Relaxed structures: Rh(001) on Ti-ended PbTiO3(100) (tetragonal perovskite structure)

The metal film is strained to fit the substrate, and the learned potential PET-MAD placed it. DFT then relaxed the substrate's upper half and the film's two nearest planes, with the rest of the film rigid.

The substrate's slab alone (36 O, 12 Pb and 12 Ti atoms), relaxed in r2SCAN+rVV10:
60
Lattice="7.7487 0 0 0 8.43 0 0 0 28.5162" pbc="T T F"
O 1.937 2.619 5.501
O 5.812 2.619 5.501
Pb 3.871 3.999 5.5
Pb 7.746 3.999 5.5
O 1.937 6.834 5.501
O 5.812 6.834 5.501
Pb 3.871 8.214 5.5
Pb 7.746 8.214 5.5
O 1.939 0.454 7.339
O 5.813 0.454 7.339
Ti 1.937 2.232 7.343
Ti 5.811 2.232 7.343
O 1.939 4.669 7.339
O 5.813 4.669 7.339
Ti 1.937 6.447 7.343
Ti 5.811 6.447 7.343
O 0 2.63 7.377
O 3.875 2.63 7.377
O 0 6.845 7.377
O 3.875 6.845 7.377
O 1.937 2.609 9.332
O 5.812 2.609 9.332
Pb 0 4.192 9.332
Pb 3.874 4.192 9.332
O 1.937 6.824 9.332
O 5.812 6.824 9.332
Pb 0 8.407 9.332
Pb 3.874 8.407 9.332
O 1.937 0.475 11.248
O 5.811 0.475 11.249
Ti 1.936 2.226 11.218
Ti 5.812 2.225 11.218
Ti 1.936 6.512 11.24
Ti 5.814 6.513 11.24
O 3.874 2.622 11.256
O 7.748 2.622 11.259
O 1.939 4.736 11.267
O 5.81 4.737 11.267
O 0 6.823 11.258
O 3.874 6.828 11.259
O 1.94 2.628 13.175
O 5.807 2.628 13.177
Pb 3.873 4.295 13.188
Pb 7.748 4.293 13.203
O 1.941 6.753 13.256
O 5.809 6.755 13.256
Pb 0.002 0.102 13.546
Pb 3.875 0.096 13.521
Ti 1.938 2.381 14.991
Ti 5.807 2.385 14.988
Ti 1.939 6.413 15.044
Ti 5.809 6.415 15.045
O 1.935 0.605 15.067
O 5.811 0.603 15.062
O 1.935 4.672 15.111
O 5.811 4.672 15.112
O 3.873 2.617 15.168
O 7.747 2.618 15.159
O 0 6.797 15.27
O 3.873 6.794 15.276

The substrate's slab alone (36 O, 12 Pb and 12 Ti atoms), relaxed in r2SCAN+rVV10:
60
Lattice="7.7487 0 0 0 8.43 0 0 0 28.5162" pbc="T T F"
O 1.937 2.619 5.501
O 5.812 2.619 5.501
Pb 3.871 3.999 5.5
Pb 7.746 3.999 5.5
O 1.937 6.834 5.501
O 5.812 6.834 5.501
Pb 3.871 8.214 5.5
Pb 7.746 8.214 5.5
O 1.939 0.454 7.339
O 5.813 0.454 7.339
Ti 1.937 2.232 7.343
Ti 5.811 2.232 7.343
O 1.939 4.669 7.339
O 5.813 4.669 7.339
Ti 1.937 6.447 7.343
Ti 5.811 6.447 7.343
O 0 2.63 7.377
O 3.875 2.63 7.377
O 0 6.845 7.377
O 3.875 6.845 7.377
O 1.937 2.609 9.332
O 5.812 2.609 9.332
Pb 0 4.192 9.332
Pb 3.874 4.192 9.332
O 1.937 6.824 9.332
O 5.812 6.824 9.332
Pb 0 8.407 9.332
Pb 3.874 8.407 9.332
Ti 1.937 2.259 11.228
Ti 5.812 2.259 11.228
Ti 1.937 6.474 11.228
Ti 5.812 6.474 11.228
O 1.937 0.498 11.259
O 5.812 0.498 11.259
O 0 2.619 11.263
O 3.875 2.619 11.263
O 1.937 4.713 11.259
O 5.812 4.713 11.259
O 0 6.834 11.263
O 3.875 6.834 11.263
O 1.937 2.589 13.215
O 5.812 2.589 13.215
O 1.937 6.804 13.215
O 5.812 6.804 13.215
Pb 0 0.068 13.357
Pb 3.875 0.068 13.357
Pb 0 4.283 13.357
Pb 3.875 4.283 13.357
Ti 1.937 2.283 15.017
Ti 5.812 2.283 15.017
Ti 1.937 6.497 15.017
Ti 5.812 6.497 15.017
O 1.937 0.527 15.071
O 5.812 0.527 15.071
O 1.937 4.742 15.071
O 5.812 4.742 15.071
O 0 2.6 15.217
O 3.875 2.6 15.217
O 0 6.815 15.217
O 3.875 6.815 15.217

The strained film alone (36 Rh atoms), relaxed in r2SCAN+rVV10:
36
Lattice="7.7487 0 0 0 8.43 0 0 0 28.5162" pbc="T T F"
Rh 2.427 0.669 17.572
Rh 5.01 0.669 17.572
Rh 7.593 0.669 17.572
Rh 2.427 3.479 17.572
Rh 5.01 3.479 17.572
Rh 7.593 3.479 17.572
Rh 2.427 6.289 17.572
Rh 5.01 6.289 17.572
Rh 7.593 6.289 17.572
Rh 1.136 2.074 19.382
Rh 3.719 2.074 19.382
Rh 6.302 2.074 19.382
Rh 1.136 4.884 19.382
Rh 3.719 4.884 19.382
Rh 6.302 4.884 19.382
Rh 1.136 7.694 19.382
Rh 3.719 7.694 19.382
Rh 6.302 7.694 19.382
Rh 2.427 0.67 21.267
Rh 5.01 0.67 21.267
Rh 7.593 0.67 21.267
Rh 2.427 3.48 21.267
Rh 5.01 3.48 21.267
Rh 7.593 3.48 21.267
Rh 2.427 6.29 21.267
Rh 5.01 6.29 21.267
Rh 7.593 6.29 21.267
Rh 1.136 2.075 23.161
Rh 3.719 2.075 23.161
Rh 6.302 2.075 23.161
Rh 1.136 4.885 23.161
Rh 3.719 4.885 23.161
Rh 6.302 4.885 23.161
Rh 1.136 7.694 23.161
Rh 3.719 7.694 23.161
Rh 6.302 7.694 23.161
